Relaxed crystal structures

Hf6C3N4 (R3), relaxed in r2SCAN:
{"group": "R3", "cell": {"a": 8.566, "c": 7.907}, "sites": [["Hf", "9b", 0.431, 0.1426, 0], ["Hf", "9b", 0.5732, 0.8547, -0.0202], ["C", "9b", 0.0462, 0.2521, 0.1671], ["N", "9b", 0.9546, 0.7477, 0.8119], ["N", "3a", 0, 0, 0.4947]]}
